Relaxed structures from a DFT study of a vacancy of Hf in HfZrO4 (Pc)

They can include metastable forms and reference structures, such as a clean host or a free molecule. Learned potentials proposed many of the starting structures, and made any amorphous part.

A periodic cell (Hf23O96Zr24, charge -2), relaxed in HSE06:
143
Lattice="-5.2703 -10.0914 5.0721 -5.2277 5.0457 -10.1443 5.2845 -5.0457 -10.1443" pbc="T T T"
Zr -0.103 -1.172 -17.744
O -1.372 -4.859 -16.472
O -1.372 0.165 -16.475
O -0.671 -2.205 -15.945
Hf -2.418 -6.237 -15.223
Hf 0.204 -3.888 -15.206
Hf -2.405 -1.203 -15.208
O -3.814 -5.223 -14.023
O -3.77 -0.174 -13.952
O -1.186 -4.867 -13.944
O -1.156 0.148 -13.943
O -4.446 -2.864 -13.569
O -4.525 -7.912 -13.395
O -1.908 -7.211 -13.382
O 0.735 -2.885 -13.407
O -1.876 -2.207 -13.423
Zr -2.768 -8.888 -12.654
Zr -0.138 -6.236 -12.673
Zr -2.813 -3.945 -12.708
Zr 2.496 -3.874 -12.667
Zr -0.144 -1.205 -12.671
Zr -2.73 1.218 -12.669
Zr -5.375 -6.173 -12.605
O -3.831 -5.378 -11.528
O -4.015 -10.287 -11.394
O -1.389 -9.909 -11.407
O 1.258 -5.252 -11.394
O 3.882 -4.875 -11.4
O -1.354 -4.794 -11.394
O -3.987 -0.076 -11.418
O -1.369 0.204 -11.398
O -3.584 -2.626 -11.044
O -5.014 -2.406 -10.989
O -5.936 -7.266 -10.86
O -0.692 -7.204 -10.872
O 1.893 -2.843 -10.894
O -0.802 -2.215 -10.866
O -3.289 -7.959 -10.802
O -3.312 2.226 -10.842
Hf -2.431 -11.259 -10.146
Hf -5.05 -8.912 -10.108
Hf 0.162 -8.878 -10.145
Hf -2.483 -6.167 -10.145
Hf 2.833 -6.221 -10.136
Hf 0.187 -3.882 -10.141
Hf -2.423 -1.102 -10.123
Hf -5.055 1.167 -10.126
O -3.804 -10.3 -8.866
O -1.183 -9.93 -8.892
O 1.462 -5.211 -8.879
O -1.17 -4.879 -8.884
O 4.099 -4.885 -8.886
O -3.832 -0.193 -8.862
O -6.474 0.208 -8.891
O -1.195 0.206 -8.878
O -3.743 -5.329 -8.772
O -6.584 -4.908 -8.835
O -1.908 -12.294 -8.356
O 0.73 -7.904 -8.351
O -7.124 -7.267 -8.36
O -1.933 -2.178 -8.373
O -4.544 -7.932 -8.302
O -1.869 -7.268 -8.333
O 3.358 -7.209 -8.336
O 0.701 -2.866 -8.339
O -7.158 -2.147 -8.332
O -4.542 2.17 -8.329
O -4.536 -2.911 -7.861
Zr -5.382 -6.115 -7.684
Zr -7.981 -3.912 -7.666
Zr -0.16 -11.295 -7.615
Zr -2.785 -8.893 -7.609
Zr 2.502 -8.891 -7.611
Zr -0.151 -6.224 -7.605
Zr -2.822 -3.888 -7.598
Zr 2.497 -3.847 -7.593
Zr -5.396 -1.222 -7.569
Zr -0.154 -1.182 -7.606
Zr -2.776 1.19 -7.586
O 1.232 -10.29 -6.378
O -1.405 -9.931 -6.364
O -4.045 -10.283 -6.324
O -4.004 -5.269 -6.265
O -9.259 -5.228 -6.341
O 1.23 -5.236 -6.326
O -1.382 -4.867 -6.323
O -6.614 -4.82 -6.317
O -4.014 -0.194 -6.307
O -1.418 0.185 -6.332
O 1.934 -7.903 -5.854
O -0.719 -12.309 -5.836
O -5.954 -7.215 -5.79
O -0.705 -7.235 -5.805
O -8.578 -2.862 -5.794
O 1.914 -2.846 -5.814
O -0.696 -2.173 -5.792
O -3.336 2.186 -5.788
O -3.297 -7.926 -5.749
O -5.935 -2.135 -5.669
O -3.239 -2.929 -5.599
Hf 0.213 -13.948 -5.056
Hf -2.444 -11.268 -5.07
Hf -5.058 -8.879 -5.079
Hf 0.183 -8.938 -5.129
Hf -7.66 -6.198 -5.072
Hf -5.032 -3.856 -5.066
Hf 0.19 -3.863 -5.082
Hf -2.418 -6.214 -5.041
Hf -2.441 -1.186 -5.043
O -1.185 -9.911 -3.858
O -3.831 -10.291 -3.809
O -9.063 -5.224 -3.798
O -3.797 -5.244 -3.753
O -6.428 -4.854 -3.798
O -1.177 -4.838 -3.786
O -3.833 -0.191 -3.788
O -1.203 0.191 -3.806
O -1.917 -12.313 -3.328
O -4.545 -7.906 -3.26
O 0.715 -2.865 -3.27
O -7.182 -7.212 -3.245
O -1.837 -7.238 -3.221
O -4.541 -2.897 -3.182
O -1.92 -2.162 -3.21
Zr -0.017 -6.258 -2.579
Zr -2.753 -8.933 -2.55
Zr -5.405 -6.218 -2.536
Zr -2.754 -3.891 -2.503
Zr -0.147 -1.183 -2.535
O -1.552 -10.079 -1.402
O -4.102 -10.23 -1.274
O -4.067 -5.218 -1.231
O -1.399 -5.112 -1.234
O -3.225 -7.899 -0.713
O -5.956 -7.232 -0.725
O -3.313 -2.899 -0.678
O -0.737 -2.245 -0.745
Hf -2.434 -11.229 0.008
Hf -5.093 -8.923 -0.005
Hf -2.574 -6.181 0.105
O -3.903 -10.297 1.248
O -3.879 -5.205 1.27
O -4.524 -7.89 1.756

A periodic cell (Hf23O96Zr24, charge -4), relaxed in HSE06:
143
Lattice="-5.2703 -10.0914 5.0721 -5.2277 5.0457 -10.1443 5.2845 -5.0457 -10.1443" pbc="T T T"
Zr -0.134 -1.264 -17.649
O -1.52 -5.038 -16.607
O -1.38 0.297 -16.468
O -0.77 -2.085 -16.013
Hf -2.404 -6.194 -15.201
Hf -2.365 -1.2 -15.226
O -3.866 -5.254 -13.963
O -3.819 -0.172 -13.961
O -1.183 0.199 -13.958
O -1.324 -4.915 -13.901
O -4.537 -7.91 -13.391
O -1.872 -7.282 -13.424
O -4.523 -2.881 -13.41
O -1.929 -2.132 -13.355
O 0.727 -2.91 -12.94
Zr -0.122 -6.128 -12.762
Zr -2.747 -8.908 -12.671
Zr -5.37 -6.214 -12.667
Zr -2.718 -3.896 -12.728
Zr 2.438 -3.899 -12.689
Zr -2.751 1.167 -12.704
Zr -0.141 -1.22 -12.646
O -4.026 -10.221 -11.405
O -1.386 -9.911 -11.404
O 1.25 -5.262 -11.361
O -3.978 -5.217 -11.407
O 3.883 -4.86 -11.41
O -1.351 -4.827 -11.389
O -4.001 -0.187 -11.438
O -1.388 0.2 -11.397
O -0.692 -7.225 -10.861
O -5.928 -2.182 -10.884
O -3.314 2.193 -10.912
O -3.318 -7.882 -10.847
O -5.916 -7.186 -10.824
O -3.299 -2.857 -10.829
O 2.025 -2.935 -10.663
O -0.678 -2.129 -10.744
Hf -2.452 -11.289 -10.153
Hf 0.218 -3.852 -10.152
Hf -5.05 1.172 -10.171
Hf -5.07 -8.913 -10.145
Hf 0.196 -8.901 -10.148
Hf -2.4 -6.208 -10.146
Hf 2.836 -6.212 -10.142
Hf -5.029 -3.842 -10.124
Hf -2.439 -1.159 -10.12
O -3.83 -10.295 -8.871
O -1.184 -9.889 -8.863
O -3.798 -5.224 -8.87
O 1.438 -5.241 -8.863
O -6.417 -4.871 -8.874
O -1.173 -4.856 -8.874
O 4.074 -4.876 -8.869
O -3.845 -0.155 -8.93
O -6.434 0.194 -8.918
O -1.178 0.167 -8.872
O 3.325 -7.24 -8.366
O -7.154 -2.213 -8.389
O -4.522 2.209 -8.427
O -1.927 -12.28 -8.346
O -4.541 -7.927 -8.316
O 0.692 -7.917 -8.337
O -7.162 -7.218 -8.337
O -1.926 -7.215 -8.323
O -4.544 -2.869 -8.301
O 0.692 -2.884 -8.278
O -1.934 -2.16 -8.295
Zr -0.162 -11.279 -7.607
Zr -2.779 -8.924 -7.607
Zr 2.493 -8.924 -7.586
Zr -5.396 -6.229 -7.604
Zr -0.135 -6.221 -7.612
Zr 2.487 -3.865 -7.619
Zr -8.013 -3.843 -7.587
Zr -2.78 -3.843 -7.58
Zr -0.153 -1.174 -7.591
Zr -5.383 -1.113 -7.533
Zr -2.839 1.188 -7.529
O -3.834 -0.379 -6.444
O -4.02 -10.291 -6.311
O 1.155 -10.26 -6.335
O -1.426 -9.912 -6.326
O -4.027 -5.25 -6.326
O -9.289 -5.238 -6.333
O 1.236 -5.227 -6.339
O -6.658 -4.88 -6.326
O -1.391 -4.867 -6.342
O -1.325 0.242 -6.32
O -3.264 2.314 -5.956
O -0.695 -12.271 -5.77
O -3.332 -7.915 -5.782
O 1.892 -7.916 -5.781
O -5.946 -7.246 -5.805
O -0.717 -7.231 -5.798
O -8.597 -2.858 -5.801
O 1.929 -2.844 -5.778
O -5.949 -2.221 -5.776
O -0.707 -2.175 -5.792
O -3.291 -2.935 -5.713
Hf 0.189 -13.982 -5.057
Hf -5.084 -8.933 -5.06
Hf 0.163 -8.919 -5.076
Hf -7.695 -6.242 -5.052
Hf -2.445 -6.218 -5.078
Hf 0.19 -3.86 -5.081
Hf -2.478 -1.129 -5.078
Hf -2.44 -11.28 -5.043
Hf -5.064 -3.87 -5.04
O -3.828 -10.28 -3.791
O -1.218 -9.9 -3.797
O -3.815 -5.254 -3.793
O -9.029 -5.186 -3.823
O -6.425 -4.891 -3.798
O -1.195 -4.872 -3.829
O -1.178 0.169 -3.818
O -3.762 -0.298 -3.708
O -4.536 -7.929 -3.258
O -7.128 -7.252 -3.305
O -1.916 -7.228 -3.276
O 0.717 -2.86 -3.283
O -1.922 -12.232 -3.198
O -4.563 -2.891 -3.234
O -1.889 -2.209 -3.248
Zr -0.142 -6.226 -2.56
Zr -2.775 -8.911 -2.53
Zr -5.41 -6.245 -2.521
Zr -2.794 -3.846 -2.537
Zr -0.162 -1.179 -2.538
O -4.008 -10.28 -1.256
O -1.388 -9.883 -1.253
O -4.034 -5.227 -1.255
O -1.401 -4.869 -1.291
O -3.33 -7.899 -0.732
O -5.916 -7.196 -0.681
O -3.335 -2.874 -0.702
O -0.725 -2.188 -0.743
Hf -2.441 -11.255 0.004
Hf -5.075 -8.915 0.002
Hf -2.439 -6.21 0.005
O -3.815 -10.255 1.268
O -3.837 -5.238 1.271
O -4.572 -7.917 1.824

A periodic cell (Hf23O96Zr24, charge -2), relaxed in DD-r2SCAN (20.5% exact exchange):
143
Lattice="-5.2573 -10.0683 5.0593 -5.2122 5.0342 -10.1186 5.2723 -5.0342 -10.1186" pbc="T T T"
Zr -0.096 -1.167 -17.699
O -1.354 -4.844 -16.433
O -1.354 0.171 -16.432
O -0.661 -2.195 -15.89
Hf -2.411 -6.215 -15.181
Hf 0.207 -3.88 -15.168
Hf -2.395 -1.195 -15.17
O -3.81 -5.215 -13.986
O -1.189 -4.843 -13.912
O -3.761 -0.176 -13.92
O -1.156 0.16 -13.91
O -4.443 -2.865 -13.522
O -4.517 -7.903 -13.352
O 0.728 -2.887 -13.363
O -1.879 -2.187 -13.375
O -1.91 -7.179 -13.334
Zr -2.804 -3.932 -12.67
Zr -2.755 -8.868 -12.625
Zr -5.357 -6.155 -12.574
Zr -0.134 -6.218 -12.644
Zr 2.494 -3.864 -12.636
Zr -0.139 -1.198 -12.639
Zr -2.716 1.217 -12.638
O -3.814 -5.367 -11.495
O -3.992 -10.266 -11.366
O -1.373 -9.88 -11.379
O 1.266 -5.242 -11.365
O 3.884 -4.857 -11.369
O -1.341 -4.779 -11.366
O -3.964 -0.079 -11.388
O -1.354 0.208 -11.368
O -3.579 -2.623 -10.994
O 1.893 -2.837 -10.854
O -5.013 -2.392 -10.938
O -3.272 -7.944 -10.762
O -5.915 -7.245 -10.821
O -0.681 -7.182 -10.831
O -0.797 -2.207 -10.825
O -3.297 2.217 -10.8
Hf -2.422 -11.23 -10.121
Hf -5.033 -8.891 -10.085
Hf 0.166 -8.859 -10.121
Hf -2.471 -6.151 -10.119
Hf 2.829 -6.204 -10.111
Hf 0.19 -3.874 -10.115
Hf -2.416 -1.095 -10.099
Hf -5.04 1.162 -10.102
O -1.184 -9.897 -8.873
O 1.455 -5.205 -8.859
O -1.168 -4.86 -8.864
O 4.083 -4.865 -8.865
O -6.461 0.216 -8.87
O -1.199 0.214 -8.858
O -3.799 -10.282 -8.847
O -3.733 -5.313 -8.759
O -6.565 -4.884 -8.822
O -3.829 -0.204 -8.841
O -1.908 -12.252 -8.326
O -4.536 -7.918 -8.273
O 0.724 -7.897 -8.319
O -7.111 -7.232 -8.325
O -1.867 -7.238 -8.3
O 3.344 -7.18 -8.304
O 0.694 -2.869 -8.307
O -1.94 -2.162 -8.339
O -7.144 -2.128 -8.299
O -4.535 2.153 -8.297
O -4.547 -2.935 -7.792
Zr -5.363 -6.094 -7.669
Zr -0.156 -11.265 -7.597
Zr -2.775 -8.872 -7.59
Zr 2.499 -8.872 -7.592
Zr -0.144 -6.207 -7.587
Zr -7.956 -3.9 -7.648
Zr -2.806 -3.882 -7.577
Zr 2.496 -3.838 -7.574
Zr -0.15 -1.176 -7.586
Zr -2.765 1.188 -7.568
Zr -5.377 -1.22 -7.547
O 1.24 -10.268 -6.361
O -4.024 -10.261 -6.308
O -1.39 -9.902 -6.348
O -3.978 -5.266 -6.251
O -9.224 -5.216 -6.324
O 1.24 -5.226 -6.31
O -1.367 -4.85 -6.307
O -6.587 -4.804 -6.304
O -3.991 -0.198 -6.291
O -1.403 0.19 -6.315
O -0.712 -12.274 -5.81
O 1.935 -7.887 -5.825
O -5.932 -7.193 -5.762
O -0.696 -7.212 -5.777
O -8.548 -2.857 -5.765
O 1.916 -2.842 -5.788
O -0.687 -2.161 -5.764
O -3.322 2.178 -5.761
O -3.281 -7.913 -5.719
O -3.216 -2.928 -5.564
O -5.912 -2.116 -5.629
Hf -2.436 -11.237 -5.058
Hf -5.043 -8.859 -5.065
Hf 0.185 -8.917 -5.116
Hf -7.638 -6.18 -5.061
Hf 0.194 -3.854 -5.069
Hf -5.014 -3.845 -5.062
Hf 0.213 -13.916 -5.044
Hf -2.41 -6.196 -5.029
Hf -2.431 -1.179 -5.029
O -1.189 -9.877 -3.851
O -3.828 -10.274 -3.801
O -9.045 -5.219 -3.793
O -6.417 -4.83 -3.794
O -1.178 -4.82 -3.779
O -3.828 -0.195 -3.782
O -1.204 0.2 -3.799
O -3.793 -5.236 -3.749
O -1.916 -12.272 -3.312
O 0.708 -2.866 -3.251
O -4.541 -7.897 -3.24
O -7.17 -7.182 -3.226
O -1.84 -7.207 -3.201
O -4.536 -2.9 -3.164
O -1.921 -2.142 -3.189
Zr -0.018 -6.242 -2.568
Zr -2.744 -8.911 -2.543
Zr -5.388 -6.198 -2.532
Zr -2.745 -3.879 -2.5
Zr -0.142 -1.176 -2.528
O -1.541 -10.049 -1.397
O -4.082 -10.209 -1.269
O -4.045 -5.209 -1.229
O -1.384 -5.088 -1.229
O -3.214 -7.883 -0.696
O -5.935 -7.208 -0.71
O -3.299 -2.895 -0.664
O -0.728 -2.233 -0.729
Hf -2.427 -11.197 0.006
Hf -5.078 -8.902 -0.006
Hf -2.561 -6.164 0.101
O -3.896 -10.278 1.243
O -3.872 -5.2 1.262
O -4.519 -7.882 1.764

A periodic cell (Hf23O96Zr24, charge -4), relaxed in DD-r2SCAN (20.5% exact exchange):
143
Lattice="-5.2573 -10.0683 5.0593 -5.2122 5.0342 -10.1186 5.2723 -5.0342 -10.1186" pbc="T T T"
Zr -0.128 -1.26 -17.604
O -1.509 -5.023 -16.565
O -1.366 0.299 -16.432
O -0.757 -2.074 -15.955
Hf -2.398 -6.176 -15.165
Hf -2.358 -1.194 -15.19
O -3.861 -5.249 -13.931
O -1.322 -4.894 -13.876
O -3.817 -0.18 -13.932
O -1.187 0.206 -13.928
O -1.875 -7.25 -13.379
O -4.52 -2.886 -13.367
O -4.531 -7.903 -13.348
O -1.933 -2.114 -13.311
O 0.701 -2.934 -12.864
Zr -0.12 -6.11 -12.736
Zr -2.71 -3.885 -12.699
Zr 2.437 -3.895 -12.658
Zr -2.742 1.161 -12.676
Zr -2.737 -8.889 -12.64
Zr -5.353 -6.199 -12.635
Zr -0.139 -1.219 -12.615
O -4.004 -10.201 -11.374
O -1.373 -9.885 -11.376
O -3.96 -5.208 -11.38
O -1.339 -4.814 -11.365
O 3.882 -4.846 -11.384
O -3.982 -0.191 -11.411
O -1.374 0.201 -11.372
O 1.259 -5.261 -11.336
O -3.302 2.184 -10.875
O -3.305 -7.868 -10.807
O -5.895 -7.166 -10.782
O -0.687 -7.205 -10.822
O -3.287 -2.855 -10.79
O -5.91 -2.174 -10.847
O -0.672 -2.114 -10.696
O 2.03 -2.937 -10.617
Hf -2.447 -11.262 -10.129
Hf -5.057 -8.895 -10.12
Hf 0.195 -8.883 -10.124
Hf -2.394 -6.191 -10.123
Hf 2.828 -6.198 -10.118
Hf -5.017 -3.836 -10.1
Hf 0.219 -3.844 -10.136
Hf -2.435 -1.154 -10.096
Hf -5.038 1.167 -10.148
O -3.83 -10.284 -8.85
O -3.796 -5.221 -8.853
O -6.409 -4.852 -8.855
O 4.057 -4.859 -8.852
O -1.178 -4.835 -8.859
O -3.845 -0.164 -8.91
O -6.428 0.203 -8.9
O -1.187 0.177 -8.853
O -1.19 -9.861 -8.845
O 1.425 -5.237 -8.848
O -7.142 -2.198 -8.361
O -4.517 2.193 -8.401
O -1.937 -12.242 -8.312
O -4.537 -7.922 -8.285
O 0.682 -7.91 -8.306
O -7.151 -7.192 -8.307
O -1.928 -7.188 -8.293
O 3.309 -7.21 -8.332
O -4.54 -2.874 -8.271
O -1.939 -2.143 -8.263
O 0.681 -2.889 -8.249
Zr -0.16 -11.253 -7.589
Zr -2.771 -8.906 -7.59
Zr 2.488 -8.904 -7.569
Zr -5.381 -6.214 -7.587
Zr -0.134 -6.205 -7.597
Zr 2.48 -3.858 -7.606
Zr -7.99 -3.837 -7.569
Zr -2.77 -3.837 -7.565
Zr -0.153 -1.17 -7.576
Zr -5.371 -1.111 -7.517
Zr -2.832 1.182 -7.511
O -3.819 -0.385 -6.429
O -4 -10.275 -6.296
O 1.159 -10.241 -6.32
O -1.414 -9.887 -6.311
O -9.255 -5.231 -6.316
O -4.009 -5.243 -6.312
O 1.242 -5.22 -6.326
O -6.632 -4.867 -6.31
O -1.379 -4.854 -6.329
O -1.316 0.243 -6.306
O -3.254 2.3 -5.927
O -3.322 -7.902 -5.756
O 1.89 -7.902 -5.753
O -5.928 -7.226 -5.778
O -0.713 -7.211 -5.772
O -8.571 -2.856 -5.775
O 1.927 -2.844 -5.753
O -5.933 -2.214 -5.752
O -0.701 -2.168 -5.767
O -0.69 -12.24 -5.743
O -3.278 -2.934 -5.687
Hf 0.162 -8.902 -5.065
Hf -2.44 -6.202 -5.068
Hf 0.189 -3.855 -5.072
Hf -2.47 -1.127 -5.066
Hf 0.188 -13.952 -5.045
Hf -2.434 -11.253 -5.031
Hf -5.072 -8.916 -5.05
Hf -7.677 -6.227 -5.041
Hf -5.052 -3.864 -5.03
O -3.827 -10.264 -3.786
O -1.223 -9.871 -3.792
O -3.815 -5.25 -3.788
O -9.016 -5.185 -3.812
O -6.418 -4.871 -3.792
O -1.202 -4.853 -3.824
O -1.181 0.175 -3.813
O -3.757 -0.298 -3.71
O -7.119 -7.225 -3.286
O -1.921 -7.201 -3.26
O 0.707 -2.866 -3.268
O -1.926 -12.192 -3.178
O -4.534 -7.922 -3.24
O -4.559 -2.892 -3.218
O -1.892 -2.193 -3.23
Zr -0.143 -6.211 -2.556
Zr -2.769 -8.893 -2.525
Zr -5.397 -6.229 -2.516
Zr -2.787 -3.84 -2.533
Zr -0.159 -1.176 -2.534
O -3.991 -10.261 -1.255
O -1.378 -9.858 -1.25
O -4.017 -5.219 -1.254
O -1.391 -4.855 -1.291
O -3.32 -7.886 -0.719
O -5.9 -7.176 -0.665
O -3.323 -2.875 -0.687
O -0.721 -2.18 -0.731
Hf -2.437 -11.229 0.002
Hf -5.063 -8.897 0.001
Hf -2.436 -6.194 0.002
O -3.813 -10.24 1.261
O -3.837 -5.235 1.264
O -4.57 -7.911 1.829

A periodic cell (Hf23O96Zr24, charge -2), relaxed in r2SCAN:
143
Lattice="-5.2808 -10.1022 5.078 -5.2348 5.0511 -10.1561 5.2962 -5.0511 -10.1561" pbc="T T T"
Zr -0.094 -1.17 -17.767
O -1.361 -4.861 -16.491
O -1.362 0.172 -16.489
O -0.663 -2.205 -15.947
Hf -2.418 -6.238 -15.242
Hf 0.211 -3.893 -15.227
Hf -2.403 -1.2 -15.229
O -3.821 -5.238 -14.04
O -1.188 -4.858 -13.964
O -3.772 -0.18 -13.97
O -1.156 0.163 -13.961
O -4.467 -2.882 -13.572
O -4.541 -7.931 -13.401
O -1.921 -7.201 -13.385
O 0.728 -2.899 -13.413
O -1.89 -2.193 -13.426
Zr -2.766 -8.898 -12.674
Zr -0.132 -6.24 -12.693
Zr -2.814 -3.948 -12.723
Zr 2.506 -3.877 -12.684
Zr -0.139 -1.202 -12.689
Zr -2.727 1.22 -12.687
Zr -5.379 -6.175 -12.623
O -3.834 -5.385 -11.533
O -4.012 -10.3 -11.404
O -1.382 -9.913 -11.418
O 1.268 -5.261 -11.404
O 3.898 -4.873 -11.408
O -1.348 -4.794 -11.405
O -3.984 -0.077 -11.426
O -1.361 0.211 -11.407
O -3.59 -2.631 -11.034
O -5.047 -2.404 -10.974
O -5.941 -7.27 -10.857
O -0.685 -7.21 -10.87
O 1.9 -2.843 -10.892
O -0.804 -2.217 -10.863
O -3.286 -7.967 -10.8
O -3.312 2.229 -10.837
Hf -2.431 -11.267 -10.161
Hf 0.168 -8.888 -10.161
Hf -2.479 -6.17 -10.16
Hf 2.843 -6.224 -10.151
Hf 0.192 -3.887 -10.155
Hf -5.053 -8.92 -10.124
Hf -2.424 -1.096 -10.137
Hf -5.061 1.167 -10.141
O -3.811 -10.319 -8.878
O -1.185 -9.927 -8.905
O 1.465 -5.225 -8.892
O -6.587 -4.895 -8.86
O -1.17 -4.875 -8.897
O 4.106 -4.879 -8.898
O -3.842 -0.206 -8.872
O -6.485 0.221 -8.903
O -1.199 0.218 -8.89
O -3.747 -5.332 -8.796
O -1.92 -12.292 -8.357
O 0.723 -7.926 -8.35
O -7.146 -7.252 -8.355
O -1.95 -2.167 -8.37
O -4.56 -7.945 -8.303
O -1.88 -7.259 -8.33
O 3.354 -7.201 -8.335
O 0.693 -2.881 -8.339
O -7.176 -2.135 -8.333
O -4.559 2.16 -8.328
O -4.567 -2.943 -7.834
Zr -5.386 -6.113 -7.701
Zr -7.99 -3.915 -7.679
Zr -0.156 -11.304 -7.627
Zr -2.787 -8.902 -7.62
Zr 2.512 -8.901 -7.623
Zr -0.144 -6.228 -7.617
Zr -2.818 -3.892 -7.609
Zr 2.508 -3.851 -7.604
Zr -5.4 -1.222 -7.579
Zr -0.149 -1.18 -7.616
Zr -2.776 1.192 -7.597
O 1.243 -10.304 -6.382
O -1.401 -9.936 -6.368
O -4.046 -10.296 -6.327
O -3.998 -5.284 -6.273
O -9.268 -5.234 -6.344
O 1.242 -5.245 -6.329
O -1.376 -4.865 -6.327
O -6.617 -4.82 -6.327
O -4.011 -0.2 -6.31
O -1.411 0.192 -6.335
O -0.715 -12.318 -5.828
O 1.944 -7.912 -5.844
O -5.958 -7.219 -5.779
O -0.699 -7.24 -5.797
O -8.586 -2.864 -5.784
O 1.925 -2.849 -5.806
O -0.691 -2.173 -5.783
O -3.335 2.189 -5.78
O -3.297 -7.936 -5.738
O -5.939 -2.13 -5.652
O -3.235 -2.932 -5.587
Hf 0.216 -13.962 -5.064
Hf -2.446 -11.275 -5.078
Hf -5.063 -8.888 -5.085
Hf 0.186 -8.948 -5.138
Hf -7.67 -6.201 -5.082
Hf -5.035 -3.859 -5.081
Hf 0.195 -3.869 -5.089
Hf -2.417 -6.217 -5.049
Hf -2.439 -1.183 -5.05
O -1.189 -9.91 -3.865
O -3.839 -10.311 -3.813
O -3.805 -5.256 -3.763
O -9.08 -5.239 -3.806
O -6.441 -4.844 -3.808
O -1.178 -4.834 -3.791
O -3.839 -0.198 -3.795
O -1.203 0.204 -3.813
O -1.929 -12.312 -3.324
O -4.564 -7.926 -3.251
O 0.708 -2.878 -3.264
O -7.205 -7.204 -3.238
O -1.851 -7.23 -3.216
O -4.558 -2.911 -3.179
O -1.932 -2.148 -3.201
Zr -2.754 -8.94 -2.555
Zr -0.014 -6.266 -2.576
Zr -5.411 -6.219 -2.544
Zr -2.754 -3.894 -2.51
Zr -0.142 -1.181 -2.54
O -1.547 -10.081 -1.397
O -4.101 -10.245 -1.269
O -4.067 -5.226 -1.231
O -1.394 -5.106 -1.231
O -3.226 -7.908 -0.697
O -5.961 -7.235 -0.71
O -3.314 -2.901 -0.665
O -0.733 -2.244 -0.73
Hf -2.438 -11.235 0.004
Hf -5.099 -8.932 -0.007
Hf -2.572 -6.183 0.1
O -3.908 -10.316 1.248
O -3.886 -5.22 1.267
O -4.543 -7.912 1.771
